Relaxed structures: Fd-3m Ge(100) on Fm-3m BaO(100)

1 cell of Ge(100) on 1 of BaO(100), with [01-1] along [011]; the film is strained by −2.5% and −2.5% in the plane and +2.4% along its normal. The learned potential PET-MAD placed the film on the substrate, for up to three pairs of terminations. DFT then relaxed up to 6 Å on each side of the interface, with the rest of the substrate held and the rest of the film rigid, and the same atoms of each slab alone.

The interface (Ba7Ge16H2O7), relaxed in r2SCAN+rVV10:
32
Lattice="3.9007 0 0 0 3.9007 0 0 0 56" pbc="T T F"
Ba 3.9 3.9 7.538
O 1.946 1.942 7.676
O 3.893 0.004 10.209
Ba 1.953 1.954 10.268
Ba 0 0 13.048
O 1.95 1.95 13.048
O 0 0 15.806
Ba 1.95 1.95 15.806
Ba 0 0 18.564
O 1.95 1.95 18.564
O 0.004 0 21.306
Ba 1.954 1.954 21.322
O 1.956 1.783 24.03
Ba 0.005 0.028 24.087
Ge 1.956 2.358 25.962
Ge 0.006 1.486 27.21
Ge 0.007 3.437 28.687
Ge 1.957 3.483 30.137
Ge 1.957 1.53 31.588
Ge 0.006 1.53 33.037
Ge 0.006 3.481 34.485
Ge 1.957 3.481 35.934
Ge 1.957 1.53 37.382
Ge 0.006 1.53 38.831
Ge 0.006 3.481 40.279
Ge 1.957 3.481 41.728
Ge 1.962 1.53 43.175
Ge 0.012 1.53 44.624
Ge 0.013 3.481 46.063
Ge 1.965 3.497 47.473
H 1.958 0.787 48.41
H 1.961 2.327 48.436

The strained slab of Fd-3m Ge(100) alone (Ge16H2), relaxed in r2SCAN+rVV10:
18
Lattice="3.9007 0 0 0 3.9007 0 0 0 35.84" pbc="T T F"
Ge 1.955 2.342 6.798
Ge 0.005 1.469 8.027
Ge 0.007 3.441 9.529
Ge 1.957 3.458 10.993
Ge 1.956 1.509 12.447
Ge 0.006 1.509 13.895
Ge 0.006 3.46 15.344
Ge 1.956 3.46 16.792
Ge 1.956 1.509 18.241
Ge 0.006 1.509 19.689
Ge 0.006 3.46 21.138
Ge 1.956 3.46 22.586
Ge 1.961 1.509 24.034
Ge 0.011 1.509 25.482
Ge 0.012 3.46 26.922
Ge 1.964 3.476 28.332
H 1.957 0.766 29.268
H 1.961 2.306 29.295
